Relaxed structures from a DFT study of an O vacancy in a stack of amorphous Al2O3 between Mo(110) electrodes

They can include metastable forms and reference structures, such as a clean host or a free molecule. Learned potentials proposed many of the starting structures, and made any amorphous part.

A periodic cell (Al66Mo80O98), relaxed in r2SCAN:
244
Lattice="10.3305 0 0 -0.961 10.8722 0 0.2817 -0.5914 27.2371" pbc="T T T"
Mo 1.262 0.741 0.031
Mo 8.74 4.199 0.018
Mo 3.204 8.21 0.025
Mo 8.32 9.554 0.015
Mo 8.943 1.421 0.063
Mo 3.647 2.815 0.073
Mo 6.101 4.958 0.095
Mo 0.824 6.149 0.061
Mo 8.562 6.856 0.074
Mo 5.469 10.549 0.053
Mo 7.041 8.644 2.147
Mo 7.789 0.493 2.203
Mo 5.116 1.176 2.192
Mo 2.497 1.821 2.167
Mo -0.122 2.509 2.201
Mo 7.535 3.168 2.211
Mo 4.896 3.886 2.178
Mo 2.274 4.534 2.187
Mo -0.34 5.172 2.198
Mo 7.313 5.937 2.219
Mo 4.643 6.594 2.212
Mo 2.007 7.229 2.187
Mo -0.621 7.924 2.212
Mo 4.39 9.328 2.169
Mo 1.779 9.97 2.158
Mo -0.849 10.649 2.212
Mo 3.941 0.137 4.412
Mo 1.317 0.774 4.436
Mo 8.99 1.472 4.445
Mo 6.347 2.171 4.419
Mo 3.699 2.839 4.427
Mo 1.072 3.488 4.4
Mo 8.755 4.195 4.428
Mo 6.107 4.878 4.431
Mo 3.466 5.548 4.419
Mo 0.829 6.23 4.408
Mo 8.505 6.925 4.39
Mo 5.852 7.615 4.426
Mo 3.217 8.293 4.422
Mo 0.597 8.948 4.433
Mo 8.263 9.639 4.442
Mo 5.626 10.319 4.415
Mo 5.172 1.124 6.649
Mo -0.111 2.501 6.648
Mo 2.285 4.567 6.638
Mo -0.341 5.186 6.582
Mo 7.294 5.873 6.626
Mo 4.685 6.625 6.617
Mo -0.59 7.929 6.643
Mo 7.808 0.472 6.679
Mo 2.517 1.832 6.69
Mo 7.595 3.192 6.663
Mo 4.93 3.851 6.697
Mo 2.025 7.253 6.661
Mo 7.062 8.644 6.652
Mo 4.41 9.31 6.656
Mo 1.788 9.957 6.684
Mo -0.842 10.656 6.665
Mo 3.411 5.49 8.737
Mo 8.564 6.848 8.653
Mo 5.83 7.574 8.75
Mo 3.925 0.112 8.824
Mo 9.179 1.459 8.818
Mo 3.744 2.791 8.824
Mo 0.559 8.987 8.827
Mo 1.378 0.715 8.921
Mo 6.325 2.117 8.929
Mo 1.015 3.61 8.864
Mo 8.839 4.225 8.855
Mo 6.018 4.94 8.874
Mo 0.732 6.303 8.941
Mo 3.242 8.156 8.855
Mo 5.66 10.371 8.929
Mo 8.288 9.61 8.988
O 7.236 3.733 9.998
O 2.713 4.133 10.235
O 9.875 3.061 10.306
O 1.326 7.721 10.491
O 4.317 7.756 10.837
Al 7.843 0.522 11.017
Al 8.355 7.67 11.042
O 3.994 -0.18 11.07
Al 5.07 1.418 11.107
O 1.136 0.949 11.166
Al 4.427 9.517 11.176
Al 9.456 10.385 11.188
O 5.558 4.945 11.325
Al 5.378 6.613 11.624
Al 7 3.978 11.748
O 3.549 2.083 11.841
O 8.054 2.173 11.921
Al 2.684 3.567 11.877
Al 2.62 0.539 11.952
O 6.979 7.291 12.094
Al 0.802 7.966 12.138
Al 9.67 3.151 12.169
O 8.617 4.664 12.199
O 9.026 -0.183 12.325
O 9.556 7.243 12.482
O 1.066 3.557 12.631
O 0.48 9.674 12.574
O 5.898 1.082 12.766
O 3.98 9.451 12.993
O 6.417 3.54 13.429
O 3.33 4.223 13.405
Al 9.025 5.809 13.432
O 4.918 6.915 13.373
Al 7.462 2.082 13.615
O 1.845 7.51 13.58
O 2.981 0.391 13.728
Al 4.773 0.23 13.803
Al 6.613 7.399 13.831
Al 3.608 7.982 13.821
O 9.179 2.801 14.028
Al 7.814 10.318 13.992
Al 4.862 3.808 14.22
Al 1.706 4.142 14.278
Al 0.788 10.172 14.343
O 0.15 5.361 14.378
O 6.862 8.966 14.404
O 7.68 6.166 14.548
O 7.739 0.716 14.735
O 9.425 10.492 14.848
O 4.569 2.316 15.086
Al 1.177 6.644 15.056
O 5.231 5.157 15.334
O 5.262 -0.314 15.374
O 2.426 5.483 15.447
O 1.278 2.902 15.498
O 3.745 7.888 15.596
Al 9.67 3.254 15.692
O 1.588 9.431 15.751
Al 3.961 6.154 16.036
Al 6.877 -0.064 16.108
Al 6.874 5.443 16.115
O 7.997 3.93 16.183
Al 9.89 0 16.523
O 0.403 7.147 16.577
Al 3.423 9.507 16.575
Al 4.459 1.746 16.687
O 9.642 1.74 16.839
O 7.425 10.035 16.782
O 6.649 7.005 16.944
O 6.379 1.472 17.072
O 0.251 4.286 17.174
Al 1.567 3.102 17.286
Al 0.803 8.74 17.295
Al 7.097 3.078 17.489
O 5.152 9.639 17.521
O 4.089 0.266 17.57
O 6.048 4.446 17.645
Al 6.68 8.593 17.619
O -0.23 10.157 17.561
O 3.293 2.817 17.67
O 3.956 6.141 17.746
Al 0.203 5.877 17.884
O 2.553 8.672 18.02
Al 9.58 1.952 18.614
Al 5.62 0.273 18.701
O 8.287 3.112 18.827
Al 5.24 5.472 18.884
O 9.161 5.947 18.907
O 0.932 2.422 18.98
O 1.58 6.207 18.973
Al 3.179 7.167 18.97
O 0.275 8.419 19.104
O 9.441 0.36 19.256
O 5.43 2.069 19.297
O 7.296 8.644 19.285
Al 3.916 2.901 19.381
Al -0.577 9.949 19.432
Al 2.188 9.677 19.582
Al 8.268 4.707 19.67
O 4.931 7.146 19.707
O 3.833 4.591 19.834
O 1.864 -0.066 19.997
O 6.946 0.35 19.953
O 3.754 10.245 19.97
O 6.576 5.015 20.064
Al 0.83 7.115 20.344
Al 7.389 10.206 20.371
Al 1.503 1.593 20.507
O 2.333 8.181 20.534
Al 6.39 7.708 20.605
O 3.151 2.085 20.753
Al 6.417 1.878 20.898
O 9.022 9.832 21.14
O 9.152 4.622 21.256
O 6.26 9.253 21.449
O 8.01 2.162 21.46
Al 3.164 5.011 21.461
Al 4.689 10.076 21.469
O 5.477 3.273 21.616
O 1.89 6.17 21.644
O -0.396 7.474 21.576
O 7.218 6.596 21.767
O 0.483 2.036 21.908
Al 6.091 4.95 21.885
Al 9.294 3.034 22.099
O 4.548 5.857 22.129
Al 8.908 6.18 22.086
O 5.375 0.842 22.165
Al 4.101 2.407 22.326
Al 2.616 7.71 22.391
O 3.89 8.919 22.497
O 2.855 3.733 22.617
Al -0.47 9.08 22.595
O 1.352 -0.269 23.412
O 1.193 8.315 23.448
Al 0.635 1.326 23.643
O 8.37 8.892 23.634
O 6.135 4.709 23.714
O 9.227 3.528 23.774
O 8.847 6.163 23.829
O 9.248 0.97 24.011
Al 4.773 5.978 23.951
O 5.861 7.406 23.976
O 5.733 10.226 23.973
Al 5.475 0.707 24.139
O 4.35 2.155 24.065
O 3.305 7.139 24.077
Al 7.596 7.363 24.227
Al 4.597 8.767 24.221
Al 2.323 3.96 24.341
Al 7.462 10.302 24.251
O 1.122 5.333 24.419
O 6.713 1.976 24.684
O 1.43 2.485 24.687
Al 1.483 9.823 24.735
O 3.298 10.221 24.676
Al 5.47 3.428 24.87
O 3.893 4.669 24.896
Al 9.7 4.915 24.891
Al 1.652 7.034 24.917
Al 8.449 2.382 24.973
O 7.759 7.45 25.983
O 4.951 8.446 26.02
O 7.517 10.156 25.998
Mo 4.158 -0.365 27.11
Mo 1.278 2.812 27.075
Mo 3.756 4.99 27.124
Mo 0.878 8.398 27.142
Mo 6.569 1.7 27.174
Mo 6.094 7.033 27.227

A periodic cell (Al66Mo80O98), relaxed in r2SCAN:
244
Lattice="10.3305 0 0 -0.961 10.8722 0 0.2817 -0.5914 27.2371" pbc="T T T"
Mo 1.257 0.717 0.027
Mo 8.742 4.181 0.027
Mo 3.19 8.182 0.005
Mo 5.469 10.549 0.049
Mo 8.941 1.407 0.057
Mo 3.64 2.796 0.074
Mo 6.104 4.951 0.096
Mo 0.823 6.136 0.053
Mo 8.544 6.847 0.053
Mo 7.029 8.629 2.125
Mo 1.772 9.953 2.149
Mo 7.782 0.482 2.194
Mo 5.107 1.163 2.187
Mo 2.489 1.804 2.161
Mo -0.131 2.492 2.197
Mo 7.527 3.157 2.206
Mo 4.889 3.874 2.173
Mo 2.265 4.518 2.182
Mo -0.348 5.159 2.187
Mo 7.303 5.926 2.204
Mo 4.633 6.583 2.201
Mo 2.002 7.213 2.178
Mo -0.63 7.91 2.196
Mo 4.381 9.315 2.154
Mo -0.857 10.633 2.199
Mo 3.931 0.121 4.399
Mo 1.306 0.761 4.428
Mo 8.977 1.458 4.431
Mo 6.335 2.158 4.411
Mo 3.688 2.823 4.423
Mo 1.061 3.472 4.391
Mo 8.742 4.182 4.421
Mo 6.093 4.864 4.423
Mo 3.457 5.53 4.411
Mo 0.817 6.21 4.399
Mo 8.49 6.91 4.375
Mo 5.84 7.601 4.412
Mo 3.208 8.275 4.413
Mo 0.586 8.93 4.418
Mo 8.25 9.625 4.428
Mo 5.613 10.307 4.401
Mo 5.162 1.106 6.638
Mo -0.123 2.487 6.648
Mo 2.272 4.546 6.641
Mo -0.355 5.17 6.572
Mo 7.282 5.865 6.614
Mo 4.672 6.603 6.619
Mo 2.014 7.229 6.65
Mo -0.607 7.914 6.626
Mo 7.043 8.632 6.626
Mo 4.401 9.287 6.643
Mo -0.861 10.643 6.635
Mo 7.795 0.463 6.668
Mo 2.507 1.814 6.676
Mo 7.579 3.181 6.659
Mo 4.918 3.834 6.694
Mo 1.776 9.937 6.668
Mo 8.54 6.845 8.634
Mo 3.385 5.443 8.748
Mo 5.802 7.553 8.742
Mo 3.919 0.086 8.815
Mo 9.174 1.452 8.806
Mo 3.742 2.761 8.832
Mo 3.205 8.124 8.845
Mo 0.537 8.97 8.783
Mo 1.377 0.708 8.903
Mo 6.291 2.09 8.932
Mo 0.987 3.616 8.882
Mo 8.81 4.221 8.861
Mo 6.004 4.917 8.887
Mo 0.708 6.261 8.925
Mo 5.676 10.378 8.913
Mo 8.265 9.595 8.961
O 7.214 3.685 9.988
O 9.828 3.045 10.296
O 2.71 4.041 10.254
O 1.356 7.666 10.401
O 4.41 7.713 10.721
O 1.196 0.993 11.006
Al 8.336 7.707 11.04
O 3.06 10.632 11.014
Al 7.839 0.532 11.07
Al 4.472 9.477 11.124
Al 9.486 10.419 11.135
Al 5.008 1.387 11.152
O 5.552 4.951 11.203
Al 5.372 6.584 11.65
Al 6.954 3.962 11.752
O 3.476 1.969 11.869
O 8.002 2.194 11.932
Al 2.622 3.458 11.922
Al 2.564 0.335 11.952
O 6.976 7.243 12.063
Al 0.829 7.999 12.079
O 0.511 9.705 12.127
Al 9.601 3.193 12.195
O 8.56 4.704 12.159
O 9.104 -0.108 12.307
O 9.555 7.285 12.389
O 0.989 3.597 12.611
O 5.903 1.02 12.749
O 4.101 9.352 12.903
O 6.298 3.507 13.39
O 3.276 4.134 13.446
Al 8.996 5.869 13.387
O 4.926 6.886 13.358
O 1.868 7.559 13.503
O 3.061 0.174 13.675
Al 7.406 2.087 13.652
Al 4.846 0.059 13.77
Al 6.634 7.398 13.822
Al 3.611 7.962 13.82
O 9.061 2.902 14.032
Al 7.986 10.376 14.015
Al 4.8 3.744 14.327
Al 1.609 4.267 14.271
O 0.142 5.529 14.303
O 7.079 8.952 14.269
O 7.647 6.122 14.531
O 7.794 0.709 14.728
O 0.172 -0.2 14.926
Al 1.161 6.801 15.036
Al 2.016 0.027 15.134
O 4.635 2.345 15.332
O 5.194 5.157 15.349
O 4.422 10.448 15.332
O 1.068 3.072 15.437
O 2.382 5.585 15.399
O 3.806 7.877 15.574
Al 9.539 3.3 15.721
O 1.69 9.361 15.843
Al 3.925 6.155 16.037
Al 6.952 -0.086 16.136
Al 6.824 5.368 16.143
O 7.855 3.832 16.248
Al 3.557 1.566 16.471
Al 9.902 0.028 16.609
O 0.403 7.156 16.618
Al 3.505 9.491 16.607
O 7.505 9.915 16.717
O 9.79 1.803 16.97
O 6.725 6.915 17.017
O 0.099 4.291 17.239
O 6.838 1.235 17.328
Al 1.232 2.889 17.294
Al 0.842 8.739 17.34
O 4.217 0.302 17.544
O 5.203 9.549 17.528
Al 6.903 2.976 17.628
Al 6.728 8.535 17.621
O -0.173 10.177 17.586
O 2.985 2.793 17.741
O 5.969 4.437 17.717
O 3.981 6.224 17.737
Al 0.308 5.867 17.899
O 2.584 8.712 18.082
Al 5.707 0.332 18.612
Al 9.404 1.927 18.763
O 8.196 3.202 18.915
Al 5.238 5.56 18.871
O 1.678 6.249 18.971
Al 3.2 7.235 18.975
O 0.264 8.449 19.116
O 9.339 0.247 19.18
O 5.536 2.163 19.238
O 0.723 2.441 19.169
Al 3.94 2.921 19.25
O 9.466 6.012 19.189
O 7.308 8.532 19.309
Al -0.559 9.99 19.433
Al 2.197 9.731 19.613
Al 8.331 4.809 19.683
O 3.936 4.589 19.826
O 4.854 7.187 19.769
O 3.758 10.321 19.934
O 1.86 -0.01 20.025
O 6.921 0.277 20.05
O 6.677 5.409 20.075
Al 0.753 7.099 20.284
Al 7.376 10.088 20.365
Al 1.544 1.657 20.544
Al 6.41 7.562 20.62
O 2.247 8.253 20.592
O 3.227 2.131 20.694
Al 6.514 1.874 20.873
O 9.029 9.846 21.145
O 9.066 4.599 21.34
O 8.142 2.037 21.422
Al 3.221 5.059 21.404
Al 4.738 10.084 21.384
O 6.26 9.14 21.456
O 5.666 3.317 21.61
O 1.921 6.18 21.637
O -0.376 7.479 21.627
O 0.561 2.066 21.995
Al 6.178 5 21.957
O 7.273 6.628 22.033
O 5.416 0.873 22.147
Al 9.332 3.003 22.11
O 4.61 5.858 22.142
Al 4.203 2.453 22.241
Al 8.987 6.161 22.166
Al 2.595 7.763 22.346
O 3.88 8.98 22.489
O 2.935 3.763 22.565
Al -0.479 9.086 22.585
O 1.355 -0.27 23.435
O 1.194 8.321 23.494
O 8.374 8.882 23.639
Al 0.657 1.327 23.679
O 9.232 3.5 23.795
O 6.145 4.733 23.79
O 8.936 6.158 23.908
O 4.368 2.188 24.007
Al 4.751 5.992 23.96
O 5.82 7.42 24.039
O 5.738 10.24 23.979
Al 5.478 0.721 24.064
O 9.268 0.955 24.058
O 3.296 7.151 24.058
Al 7.572 7.315 24.122
Al 4.588 8.79 24.193
Al 7.467 10.282 24.245
Al 2.361 3.945 24.26
O 1.152 5.299 24.427
O 6.703 1.97 24.712
O 1.468 2.497 24.72
Al 1.492 9.826 24.712
O 3.295 10.26 24.686
Al 5.454 3.424 24.872
O 3.88 4.67 24.91
Al 9.737 4.874 24.908
Al 1.648 7.022 24.869
Al 8.444 2.361 24.976
O 7.743 7.424 25.937
O 4.904 8.485 26.029
O 7.509 10.146 26
Mo 4.16 -0.377 27.09
Mo 1.286 2.798 27.055
Mo 3.757 4.983 27.119
Mo 0.868 8.374 27.144
Mo 6.565 1.691 27.168
Mo 6.091 7.038 27.195
Mo 8.598 8.932 27.219

A periodic cell (Al66Mo80O98), relaxed in r2SCAN:
244
Lattice="10.3305 0 0 -0.961 10.8722 0 0.2817 -0.5914 27.2371" pbc="T T T"
Mo 1.255 0.728 0.034
Mo 8.735 4.188 0.026
Mo 3.195 8.201 0.024
Mo 8.318 9.537 0.016
Mo 8.941 1.41 0.057
Mo 3.639 2.805 0.074
Mo 6.098 4.95 0.093
Mo 0.819 6.135 0.059
Mo 8.556 6.846 0.072
Mo 5.457 10.537 0.055
Mo 7.038 8.635 2.143
Mo 7.786 0.483 2.196
Mo 5.11 1.167 2.189
Mo 2.492 1.813 2.164
Mo -0.129 2.498 2.198
Mo 7.533 3.16 2.205
Mo 4.893 3.878 2.171
Mo 2.269 4.527 2.184
Mo -0.341 5.163 2.195
Mo 7.309 5.928 2.214
Mo 4.639 6.587 2.208
Mo 2.003 7.223 2.182
Mo -0.625 7.914 2.21
Mo 4.385 9.32 2.164
Mo 1.775 9.961 2.157
Mo -0.851 10.638 2.208
Mo 3.941 0.129 4.405
Mo 1.318 0.765 4.43
Mo 8.991 1.463 4.436
Mo 6.347 2.161 4.408
Mo 3.699 2.831 4.417
Mo 1.071 3.481 4.391
Mo 8.753 4.189 4.417
Mo 6.107 4.871 4.421
Mo 3.465 5.543 4.407
Mo 0.827 6.226 4.401
Mo 8.505 6.92 4.382
Mo 5.85 7.61 4.417
Mo 3.216 8.288 4.415
Mo 0.598 8.942 4.428
Mo 8.263 9.631 4.436
Mo 5.627 10.311 4.408
Mo 5.179 1.114 6.634
Mo -0.108 2.494 6.632
Mo 7.6 3.182 6.646
Mo 2.284 4.563 6.618
Mo -0.341 5.183 6.568
Mo 7.292 5.871 6.613
Mo 4.685 6.626 6.6
Mo -0.589 7.923 6.639
Mo 7.065 8.64 6.645
Mo 4.414 9.304 6.649
Mo 7.811 0.463 6.668
Mo 2.522 1.823 6.676
Mo 4.934 3.844 6.674
Mo 2.023 7.252 6.651
Mo 1.794 9.95 6.681
Mo -0.837 10.649 6.658
Mo 8.569 6.847 8.643
Mo 3.426 5.505 8.697
Mo 5.831 7.568 8.743
Mo 3.938 0.112 8.819
Mo 9.183 1.444 8.802
Mo 3.764 2.779 8.784
Mo 1.011 3.609 8.823
Mo 8.827 4.215 8.822
Mo 6.03 4.941 8.836
Mo 0.57 8.981 8.824
Mo 1.391 0.706 8.912
Mo 6.342 2.123 8.919
Mo 0.732 6.303 8.94
Mo 3.242 8.146 8.861
Mo 5.669 10.374 8.918
Mo 8.296 9.606 8.988
O 7.231 3.754 9.995
O 9.847 3.026 10.246
O 2.752 4.137 10.15
O 1.379 7.734 10.495
O 4.376 7.75 10.834
Al 7.857 0.521 11.012
Al 8.423 7.661 11.035
O 4.016 -0.169 11.077
Al 5.094 1.421 11.098
O 1.164 0.931 11.162
Al 4.45 9.517 11.15
Al 9.474 10.377 11.188
O 5.536 4.941 11.36
Al 5.437 6.619 11.637
Al 7.003 4 11.744
Al 2.749 3.592 11.774
O 3.58 2.102 11.855
O 8.046 2.19 11.908
Al 2.644 0.55 11.959
Al 9.652 3.138 12.087
O 7.059 7.242 12.096
O 8.64 4.671 12.186
Al 0.884 7.958 12.161
O 9.065 -0.13 12.326
O 1.067 3.562 12.406
O 9.63 7.235 12.451
O 0.522 9.655 12.607
O 5.911 1.093 12.761
O 4.014 9.441 12.972
O 3.284 4.325 13.331
O 6.421 3.554 13.425
Al 9.104 5.819 13.405
O 5.004 6.935 13.398
Al 7.489 2.117 13.612
O 1.95 7.458 13.6
O 3.011 0.395 13.729
Al 4.798 0.204 13.771
Al 6.708 7.407 13.836
Al 3.683 7.985 13.829
O 9.236 2.825 13.998
Al 1.598 4.139 13.984
Al 7.857 10.372 13.998
Al 4.839 3.852 14.168
O 0.309 5.425 14.283
O 6.937 8.99 14.341
Al 0.805 10.195 14.363
O 7.792 6.183 14.561
O 7.753 0.758 14.732
O 9.451 10.539 14.874
O 4.489 2.408 15.077
Al 1.346 6.619 15.12
O 1.319 2.999 15.274
O 5.291 5.147 15.308
O 5.278 -0.3 15.356
O 3.721 7.88 15.611
Al 9.758 3.195 15.704
O 2.539 5.373 15.69
O 1.61 9.44 15.762
Al 6.871 0.015 16.117
Al 6.936 5.454 16.089
Al 4.187 6.236 16.124
O 8.082 3.95 16.157
Al 9.891 0.009 16.567
O 0.471 7.122 16.587
Al 3.405 9.567 16.584
Al 4.464 1.828 16.678
Al 2.04 3.843 16.666
O 7.399 10.049 16.742
O 9.691 1.748 16.844
O 6.448 7.083 16.751
O 6.36 1.561 17.032
O 0.392 4.309 17.108
Al 0.832 8.724 17.306
O 4.068 0.338 17.538
Al 7.169 3.115 17.455
O 5.12 9.702 17.526
O 3.306 2.97 17.583
O 6.165 4.534 17.648
Al 6.618 8.623 17.567
O -0.236 10.102 17.565
O 3.957 6.079 17.808
Al 0.197 5.852 17.903
O 2.574 8.678 18.033
Al 9.69 1.989 18.639
Al 5.544 0.312 18.723
O 8.307 3.086 18.808
O 9.088 5.895 18.823
Al 5.231 5.388 18.958
O 1.567 6.202 18.995
Al 3.19 7.156 19.002
O 0.325 8.437 19.149
O 9.4 0.328 19.159
O 7.252 8.626 19.229
O 5.31 2.086 19.304
O 0.807 2.505 19.391
Al 3.737 2.856 19.369
Al -0.59 9.963 19.43
Al 2.13 9.637 19.628
Al 8.268 4.652 19.68
O 4.942 7.097 19.73
O 6.898 0.39 19.934
O 3.797 4.542 19.874
O 3.699 10.248 19.975
O 1.835 -0.082 20.07
O 6.572 4.93 20.112
Al 7.35 10.23 20.302
Al 0.853 7.102 20.385
Al 6.387 7.716 20.592
O 2.376 8.135 20.55
Al 1.449 1.565 20.684
O 3.126 2.036 20.824
Al 6.382 1.908 20.895
O 8.971 9.844 21.12
O 9.169 4.631 21.259
O 6.236 9.273 21.401
O 7.985 2.197 21.456
Al 3.134 4.978 21.493
Al 4.659 10.08 21.463
O -0.413 7.484 21.569
O 5.454 3.262 21.678
O 1.87 6.152 21.681
O 7.204 6.598 21.75
Al 6.075 4.931 21.915
O 0.463 2.004 22.097
Al 9.297 3.028 22.112
Al 8.893 6.183 22.078
O 5.364 0.831 22.184
O 4.522 5.835 22.152
Al 4.075 2.388 22.351
Al 2.628 7.688 22.413
O 3.888 8.912 22.506
Al -0.507 9.095 22.582
O 2.821 3.713 22.658
O 1.19 8.308 23.442
O 1.314 -0.285 23.458
O 8.344 8.896 23.63
O 6.127 4.713 23.746
Al 0.606 1.308 23.77
O 9.179 3.538 23.791
O 8.835 6.172 23.822
Al 4.763 5.974 23.97
O 5.849 7.404 23.972
O 5.716 10.219 23.986
Al 5.453 0.696 24.139
O 9.212 0.968 24.094
O 4.317 2.135 24.093
O 3.296 7.134 24.098
Al 7.582 7.364 24.226
Al 4.587 8.763 24.228
Al 7.438 10.295 24.271
Al 2.302 3.959 24.372
O 1.1 5.329 24.435
O 6.678 1.971 24.699
Al 1.467 9.794 24.744
O 3.283 10.206 24.688
O 1.415 2.492 24.784
Al 5.44 3.418 24.88
O 3.879 4.663 24.908
Al 9.671 4.92 24.89
Al 1.63 7.032 24.919
Al 8.402 2.398 24.988
O 7.75 7.439 25.981
O 4.948 8.433 26.023
O 7.499 10.129 26.014
Mo 4.148 -0.376 27.108
Mo 1.272 2.806 27.069
Mo 3.751 4.982 27.127
Mo 0.872 8.385 27.143
Mo 6.561 1.687 27.176
Mo 6.089 7.02 27.226
